Relaxed structures: I4/mmm WSi2(001) on P42/mnm Bi2MgO6(100)

9 cells of WSi2(001) on 2 of Bi2MgO6(100), with [010] along [010]; the film is strained by +1.6% and +0.4% in the plane and −0.2% along its normal. The learned potential PET-MAD placed the film on the substrate, for up to three pairs of terminations. DFT then relaxed up to 6 Å on each side of the interface, with the rest of the substrate held and the rest of the film rigid, and the same atoms of each slab alone.

The interface (40 Bi, 20 Mg, 120 O, 54 Si and 27 W atoms), relaxed in r2SCAN+rVV10:
261
Lattice="9.6519 0 0 0 9.7636 0 0 0 50.4" pbc="T T F"
O 3.228 0.003 7.167
O 8.054 0.003 7.167
O 3.101 3.218 7.195
O 7.927 3.218 7.195
O 3.107 6.549 7.196
O 7.933 6.549 7.196
Bi 2.489 1.655 8.246
Bi 7.315 1.655 8.246
Mg 2.482 4.885 8.23
Mg 7.308 4.885 8.23
Bi 2.491 8.113 8.246
Bi 7.317 8.113 8.246
O 1.325 0 9.02
O 6.151 0 9.02
O 1.348 3.26 9.1
O 6.174 3.26 9.1
O 1.346 6.506 9.097
O 6.172 6.506 9.097
O 3.821 4.882 9.745
O 8.647 4.882 9.745
O 3.851 1.59 9.787
O 8.677 1.59 9.787
O 3.849 8.175 9.789
O 8.675 8.175 9.789
Mg 0.003 0 10.68
Mg 4.829 0 10.68
Bi 4.823 3.255 10.681
Bi 9.649 3.255 10.681
Bi 4.823 6.511 10.679
Bi 9.649 6.511 10.679
O 0.953 1.609 11.572
O 5.779 1.609 11.572
O 0.958 4.883 11.617
O 5.784 4.883 11.617
O 0.952 8.155 11.573
O 5.778 8.155 11.573
O 3.371 0 12.149
O 8.197 0 12.149
O 3.345 3.265 12.159
O 8.171 3.265 12.159
O 3.345 6.498 12.16
O 8.171 6.498 12.16
Bi 2.413 1.628 13.091
Bi 7.239 1.628 13.091
Mg 2.413 4.882 13.091
Mg 7.239 4.882 13.091
Bi 2.413 8.135 13.091
Bi 7.239 8.135 13.091
O 1.458 0 14.046
O 6.284 0 14.046
O 1.486 3.273 14.018
O 6.312 3.273 14.018
O 1.486 6.491 14.018
O 6.312 6.491 14.018
O 3.871 4.882 14.549
O 8.697 4.882 14.549
O 3.899 1.609 14.577
O 8.725 1.609 14.577
O 3.899 8.155 14.577
O 8.725 8.155 14.577
Mg 0 0 15.504
Mg 4.826 0 15.504
Bi 0 3.253 15.504
Bi 4.826 3.253 15.504
Bi 0 6.51 15.504
Bi 4.826 6.51 15.504
O 0.927 1.609 16.431
O 5.753 1.609 16.431
O 0.927 8.155 16.431
O 5.753 8.155 16.431
O 0.955 4.882 16.459
O 5.781 4.882 16.459
O 3.368 0 16.962
O 8.194 0 16.962
O 3.34 3.273 16.99
O 8.166 3.273 16.99
O 3.34 6.491 16.99
O 8.166 6.491 16.99
Bi 2.413 1.628 17.917
Bi 7.239 1.628 17.917
Mg 2.413 4.882 17.917
Mg 7.239 4.882 17.917
Bi 2.413 8.135 17.917
Bi 7.239 8.135 17.917
O 1.486 3.273 18.844
O 6.312 3.273 18.844
O 1.486 6.491 18.844
O 6.312 6.491 18.844
O 1.458 0 18.872
O 6.284 0 18.872
O 3.899 1.609 19.403
O 8.725 1.609 19.403
O 3.871 4.882 19.375
O 8.697 4.882 19.375
O 3.899 8.155 19.403
O 8.725 8.155 19.403
Mg 0 0 20.33
Mg 4.826 0 20.33
Bi 0 3.253 20.33
Bi 4.826 3.253 20.33
Bi 0 6.51 20.33
Bi 4.826 6.51 20.33
O 0.927 1.609 21.257
O 5.753 1.609 21.257
O 0.955 4.882 21.285
O 5.781 4.882 21.285
O 0.927 8.155 21.257
O 5.753 8.155 21.257
O 3.368 0 21.788
O 8.194 0 21.788
O 3.34 3.273 21.816
O 8.166 3.273 21.816
O 3.34 6.491 21.816
O 8.166 6.491 21.816
Bi 2.413 1.628 22.743
Bi 7.239 1.628 22.743
Mg 2.413 4.882 22.743
Mg 7.239 4.882 22.743
Bi 2.413 8.135 22.743
Bi 7.239 8.135 22.743
O 1.458 0 23.698
O 6.284 0 23.698
O 1.486 3.273 23.67
O 6.312 3.273 23.67
O 1.486 6.491 23.67
O 6.312 6.491 23.67
O 3.899 1.609 24.229
O 8.725 1.609 24.229
O 3.871 4.882 24.201
O 8.697 4.882 24.201
O 3.899 8.155 24.229
O 8.725 8.155 24.229
Mg 0 0 25.156
Mg 4.826 0 25.156
Bi 0 3.253 25.156
Bi 4.826 3.253 25.156
Bi 0 6.51 25.156
Bi 4.826 6.51 25.156
O 0.88 1.604 26.122
O 0.917 4.882 26.133
O 5.767 4.882 26.148
O 0.879 8.16 26.122
O 5.714 1.628 26.168
O 5.714 8.136 26.168
O 3.328 0 26.563
O 8.137 0 26.587
O 8.156 3.23 26.631
O 3.276 3.285 26.572
O 3.276 6.479 26.572
O 8.156 6.535 26.631
Bi 2.424 1.646 27.52
Bi 2.423 8.119 27.519
Bi 7.263 1.607 27.604
Mg 2.337 4.882 27.592
Mg 7.301 4.882 27.556
Bi 7.263 8.158 27.604
O 1.628 0.001 28.591
O 6.293 0.001 28.64
O 1.546 3.188 28.616
O 1.546 6.577 28.616
O 6.474 3.244 28.664
O 6.474 6.521 28.664
O 3.916 4.883 28.825
O 8.922 4.883 28.767
O 3.974 1.631 28.936
O 3.974 8.135 28.936
O 8.734 1.471 29.118
O 8.734 8.295 29.118
Mg 4.667 0.001 29.87
Bi 4.776 3.277 29.906
Bi 4.775 6.488 29.906
Mg 0.246 0.001 29.956
Bi 9.539 3.253 29.973
Bi 9.539 6.513 29.973
O 1.103 1.396 31.305
O 1.444 4.884 31.336
O 1.102 8.372 31.305
O 4.778 1.35 31.422
O 7.61 4.886 31.381
O 4.779 8.417 31.422
Si 1.334 1.56 32.872
Si 1.386 4.886 32.921
Si 7.76 4.885 32.948
Si 1.333 8.21 32.872
Si 4.52 1.516 32.98
Si 7.772 1.692 33.04
Si 4.504 4.886 33.02
Si 7.772 8.081 33.041
Si 4.52 8.254 32.98
W 2.925 3.213 34.246
W 2.925 6.558 34.247
W 2.913 0.004 34.293
W 6.155 0.004 34.296
W 9.369 0.004 34.266
W 6.136 3.26 34.278
W 9.395 3.281 34.273
W 6.136 6.511 34.278
W 9.395 6.49 34.273
Si 1.317 1.629 35.516
Si 4.536 1.623 35.537
Si 7.771 1.657 35.517
Si 1.343 4.886 35.513
Si 4.52 4.886 35.509
Si 7.763 4.886 35.521
Si 1.317 8.143 35.517
Si 4.537 8.148 35.537
Si 7.771 8.114 35.518
Si 2.928 0.004 36.85
Si 6.155 0.004 36.842
Si 9.366 0.004 36.833
Si 2.931 3.251 36.832
Si 6.15 3.262 36.839
Si 9.373 3.264 36.839
Si 2.931 6.521 36.832
Si 6.15 6.51 36.839
Si 9.373 6.507 36.839
W 1.325 1.631 38.126
W 4.542 1.631 38.126
W 7.759 1.631 38.126
W 1.325 4.886 38.126
W 4.542 4.886 38.126
W 7.759 4.886 38.126
W 1.325 8.14 38.126
W 4.542 8.14 38.126
W 7.759 8.14 38.126
Si 2.935 0.003 39.406
Si 6.152 0.003 39.406
Si 9.369 0.003 39.406
Si 2.935 3.258 39.406
Si 6.152 3.258 39.406
Si 9.369 3.258 39.406
Si 2.935 6.512 39.406
Si 6.152 6.512 39.406
Si 9.369 6.512 39.406
Si 1.328 1.629 40.704
Si 4.545 1.629 40.704
Si 7.763 1.629 40.704
Si 1.328 4.884 40.704
Si 4.545 4.884 40.704
Si 7.763 4.884 40.704
Si 1.328 8.138 40.704
Si 4.545 8.138 40.704
Si 7.763 8.138 40.704
W 2.936 0.003 41.958
W 6.153 0.003 41.958
W 9.37 0.003 41.958
W 2.936 3.257 41.958
W 6.153 3.257 41.958
W 9.37 3.257 41.958
W 2.936 6.512 41.958
W 6.153 6.512 41.958
W 9.37 6.512 41.958
Si 1.33 1.629 43.209
Si 4.547 1.629 43.209
Si 7.765 1.629 43.209
Si 1.33 4.883 43.209
Si 4.547 4.883 43.209
Si 7.765 4.883 43.209
Si 1.33 8.138 43.209
Si 4.547 8.138 43.209
Si 7.765 8.138 43.209

The strained slab of I4/mmm WSi2(001) alone (54 Si and 27 W atoms), relaxed in r2SCAN+rVV10:
81
Lattice="9.6519 0 0 0 9.7636 0 0 0 24" pbc="T T F"
Si 1.327 1.634 6.941
Si 4.544 1.634 6.941
Si 7.761 1.634 6.941
Si 1.327 4.889 6.941
Si 4.544 4.889 6.941
Si 7.761 4.889 6.941
Si 1.327 8.143 6.941
Si 4.544 8.143 6.941
Si 7.761 8.143 6.941
W 2.936 0.007 8.137
W 6.153 0.007 8.137
W 9.37 0.007 8.137
W 2.935 3.262 8.137
W 6.153 3.262 8.137
W 9.37 3.262 8.137
W 2.935 6.516 8.137
W 6.153 6.516 8.137
W 9.37 6.516 8.137
Si 1.327 1.635 9.421
Si 4.544 1.635 9.421
Si 7.761 1.635 9.421
Si 1.327 4.889 9.421
Si 4.544 4.889 9.421
Si 7.761 4.889 9.421
Si 1.327 8.144 9.421
Si 4.544 8.144 9.421
Si 7.761 8.144 9.421
Si 2.935 0.008 10.709
Si 6.152 0.008 10.709
Si 9.369 0.008 10.709
Si 2.935 3.263 10.709
Si 6.152 3.263 10.709
Si 9.369 3.263 10.709
Si 2.935 6.517 10.709
Si 6.152 6.517 10.709
Si 9.369 6.517 10.709
W 1.326 1.636 12.001
W 4.543 1.636 12.001
W 7.76 1.636 12.001
W 1.326 4.89 12.001
W 4.543 4.89 12.001
W 7.76 4.89 12.001
W 1.326 8.145 12.001
W 4.543 8.145 12.001
W 7.76 8.145 12.001
Si 2.936 0.008 13.281
Si 6.153 0.008 13.281
Si 9.37 0.008 13.281
Si 2.936 3.262 13.281
Si 6.153 3.262 13.281
Si 9.37 3.262 13.281
Si 2.936 6.517 13.281
Si 6.153 6.517 13.281
Si 9.37 6.517 13.281
Si 1.329 1.634 14.579
Si 4.546 1.634 14.579
Si 7.764 1.634 14.579
Si 1.329 4.888 14.579
Si 4.546 4.888 14.579
Si 7.764 4.888 14.579
Si 1.329 8.143 14.579
Si 4.546 8.143 14.579
Si 7.764 8.143 14.579
W 2.937 0.007 15.833
W 6.154 0.007 15.833
W 9.371 0.007 15.833
W 2.937 3.262 15.833
W 6.154 3.262 15.833
W 9.371 3.262 15.833
W 2.937 6.516 15.833
W 6.154 6.516 15.833
W 9.371 6.516 15.833
Si 1.331 1.633 17.084
Si 4.548 1.633 17.084
Si 7.766 1.633 17.084
Si 1.331 4.888 17.084
Si 4.548 4.888 17.084
Si 7.766 4.888 17.084
Si 1.331 8.142 17.084
Si 4.548 8.142 17.084
Si 7.766 8.142 17.084

The interface (40 Bi, 20 Mg, 120 O, 54 Si and 27 W atoms), relaxed in r2SCAN+rVV10:
261
Lattice="9.6519 0 0 0 9.7636 0 0 0 50.4" pbc="T T F"
O 0.417 8.367 6.834
O 5.243 8.367 6.834
O 4.295 9.166 7.195
O 9.121 9.166 7.195
O 2.982 6.194 7.397
O 7.808 6.194 7.397
Bi 2.434 7.954 8.257
Bi 7.261 7.954 8.257
Bi 2.457 1.627 8.379
Bi 7.283 1.627 8.379
Mg 2.328 4.993 8.788
Mg 7.154 4.993 8.788
O 1.436 3.274 9.171
O 6.262 3.274 9.171
O 1.54 9.762 9.252
O 6.367 9.762 9.252
O 1.403 6.548 9.438
O 6.229 6.548 9.438
O 3.96 1.64 9.821
O 8.786 1.64 9.821
O 3.859 8.112 9.85
O 8.685 8.112 9.85
O 3.925 4.832 9.885
O 8.751 4.832 9.885
Mg 0.007 9.736 10.775
Mg 4.833 9.736 10.775
Bi 0.037 3.242 10.872
Bi 4.863 3.242 10.872
Bi 4.788 6.547 10.889
Bi 9.614 6.547 10.889
O 0.978 1.598 11.695
O 5.803 1.598 11.695
O 0.997 4.881 11.745
O 5.823 4.881 11.745
O 0.891 8.175 11.804
O 5.717 8.175 11.804
O 3.352 0.003 12.274
O 8.178 0.003 12.274
O 3.339 3.256 12.298
O 8.165 3.256 12.298
O 3.304 6.475 12.322
O 8.13 6.475 12.322
Bi 2.413 1.628 13.267
Bi 7.239 1.628 13.267
Mg 2.413 4.882 13.267
Mg 7.239 4.882 13.267
Bi 2.413 8.135 13.267
Bi 7.239 8.135 13.267
O 1.458 0 14.222
O 6.284 0 14.222
O 1.486 3.273 14.194
O 6.312 3.273 14.194
O 1.486 6.491 14.194
O 6.312 6.491 14.194
O 3.871 4.882 14.725
O 8.697 4.882 14.725
O 3.899 1.609 14.753
O 8.725 1.609 14.753
O 3.899 8.155 14.753
O 8.725 8.155 14.753
Mg 0 0 15.68
Mg 4.826 0 15.68
Bi 0 3.253 15.68
Bi 4.826 3.253 15.68
Bi 0 6.51 15.68
Bi 4.826 6.51 15.68
O 0.927 1.609 16.607
O 5.753 1.609 16.607
O 0.955 4.882 16.635
O 5.781 4.882 16.635
O 0.927 8.155 16.607
O 5.753 8.155 16.607
O 3.368 0 17.138
O 8.194 0 17.138
O 3.34 3.273 17.166
O 8.166 3.273 17.166
O 3.34 6.491 17.166
O 8.166 6.491 17.166
Bi 2.413 1.628 18.093
Bi 7.239 1.628 18.093
Mg 2.413 4.882 18.093
Mg 7.239 4.882 18.093
Bi 2.413 8.135 18.093
Bi 7.239 8.135 18.093
O 1.458 0 19.048
O 6.284 0 19.048
O 1.486 3.273 19.02
O 6.312 3.273 19.02
O 1.486 6.491 19.02
O 6.312 6.491 19.02
O 3.899 1.609 19.579
O 8.725 1.609 19.579
O 3.871 4.882 19.551
O 8.697 4.882 19.551
O 3.899 8.155 19.579
O 8.725 8.155 19.579
Mg 0 0 20.506
Mg 4.826 0 20.506
Bi 0 3.253 20.506
Bi 4.826 3.253 20.506
Bi 0 6.51 20.506
Bi 4.826 6.51 20.506
O 0.927 1.609 21.433
O 5.753 1.609 21.433
O 0.927 8.155 21.433
O 5.753 8.155 21.433
O 0.955 4.882 21.461
O 5.781 4.882 21.461
O 3.368 0 21.964
O 8.194 0 21.964
O 3.34 3.273 21.992
O 8.166 3.273 21.992
O 3.34 6.491 21.992
O 8.166 6.491 21.992
Bi 2.413 1.628 22.919
Bi 7.239 1.628 22.919
Mg 2.413 4.882 22.919
Mg 7.239 4.882 22.919
Bi 2.413 8.135 22.919
Bi 7.239 8.135 22.919
O 1.486 3.273 23.846
O 6.312 3.273 23.846
O 1.486 6.491 23.846
O 6.312 6.491 23.846
O 1.458 0 23.874
O 6.284 0 23.874
O 3.899 1.609 24.405
O 8.725 1.609 24.405
O 3.871 4.882 24.377
O 8.697 4.882 24.377
O 3.899 8.155 24.405
O 8.725 8.155 24.405
Mg 0 0 25.332
Mg 4.826 0 25.332
Bi 0 3.253 25.332
Bi 4.826 3.253 25.332
Bi 0 6.51 25.332
Bi 4.826 6.51 25.332
O 0.91 1.598 26.299
O 5.736 1.58 26.257
O 0.955 4.884 26.321
O 5.772 4.887 26.319
O 0.925 8.141 26.322
O 5.74 8.155 26.308
O 8.193 3.292 26.836
O 3.418 3.259 26.903
O 3.404 6.498 26.926
O 8.208 6.486 26.914
O 3.391 9.744 26.862
O 8.243 9.728 26.875
Bi 2.4 1.622 27.735
Bi 7.23 1.64 27.653
Mg 2.455 4.881 27.789
Mg 7.236 4.881 27.783
Bi 2.419 8.124 27.784
Bi 7.216 8.1 27.755
O 6.336 3.241 28.665
O 1.509 3.273 28.683
O 6.337 0.001 28.76
O 1.497 6.497 28.782
O 6.299 6.495 28.804
O 1.413 9.735 28.79
O 8.631 1.645 29.19
O 3.703 1.529 29.34
O 8.672 4.895 29.392
O 8.582 8.112 29.447
O 3.798 8.186 29.449
O 3.849 4.916 29.503
Mg 4.786 0.047 29.938
Mg 9.419 0.035 29.874
Bi 0 3.164 30.138
Bi 4.878 3.149 30.196
Bi 0.013 6.524 30.237
Bi 4.849 6.55 30.323
O 5.583 0.78 31.637
O 9.46 0.74 31.704
O 5.83 4.62 31.757
O 1.312 4.683 32.254
O 3.306 2.654 32.44
O 8.321 3.634 32.475
Si 5.909 0.973 33.198
Si 0.013 4.058 33.236
Si 9.257 0.997 33.269
Si 2.566 4.028 33.284
Si 5.947 4.353 33.328
Si 2.69 7.473 33.341
Si 2.695 1.25 33.376
Si 5.779 7.467 33.432
Si 9.067 7.501 33.432
W 7.545 2.629 34.489
W 4.179 5.798 34.585
W 1.084 9.104 34.613
W 7.481 9.148 34.614
W 4.255 9.209 34.564
W 4.332 2.644 34.656
W 1.049 5.844 34.674
W 7.454 5.904 34.669
W 1.078 2.535 34.763
Si 5.912 1.047 35.85
Si 9.072 4.247 35.84
Si 9.06 0.943 35.886
Si 2.705 0.964 35.917
Si 2.657 4.221 35.909
Si 5.89 4.239 35.895
Si 2.672 7.503 35.865
Si 5.906 7.507 35.882
Si 9.149 7.508 35.894
Si 4.29 2.619 37.209
Si 7.501 2.611 37.181
Si 1.05 5.86 37.205
Si 4.269 5.865 37.196
Si 7.491 5.875 37.207
Si 1.055 9.124 37.194
Si 4.292 9.13 37.192
Si 7.482 9.123 37.187
Si 1.054 2.618 37.264
W 2.667 0.987 38.491
W 5.884 0.987 38.491
W 9.101 0.987 38.491
W 2.667 4.242 38.491
W 5.884 4.242 38.491
W 9.101 4.242 38.491
W 2.667 7.496 38.491
W 5.884 7.496 38.491
W 9.101 7.496 38.491
Si 1.059 2.614 39.771
Si 4.277 2.614 39.771
Si 7.494 2.614 39.771
Si 1.059 5.868 39.771
Si 4.277 5.868 39.771
Si 7.494 5.868 39.771
Si 1.059 9.123 39.771
Si 4.277 9.123 39.771
Si 7.494 9.123 39.771
Si 2.67 0.985 41.069
Si 5.887 0.985 41.069
Si 9.105 0.985 41.069
Si 2.67 4.24 41.069
Si 5.887 4.24 41.069
Si 9.105 4.24 41.069
Si 2.67 7.494 41.069
Si 5.887 7.494 41.069
Si 9.105 7.494 41.069
W 1.06 2.613 42.323
W 4.278 2.613 42.323
W 7.495 2.613 42.323
W 1.06 5.868 42.323
W 4.278 5.868 42.323
W 7.495 5.868 42.323
W 1.06 9.122 42.323
W 4.278 9.122 42.323
W 7.495 9.122 42.323
Si 2.672 0.984 43.574
Si 5.889 0.984 43.574
Si 9.107 0.984 43.574
Si 2.672 4.239 43.574
Si 5.889 4.239 43.574
Si 9.107 4.239 43.574
Si 2.672 7.494 43.574
Si 5.889 7.494 43.574
Si 9.107 7.494 43.574
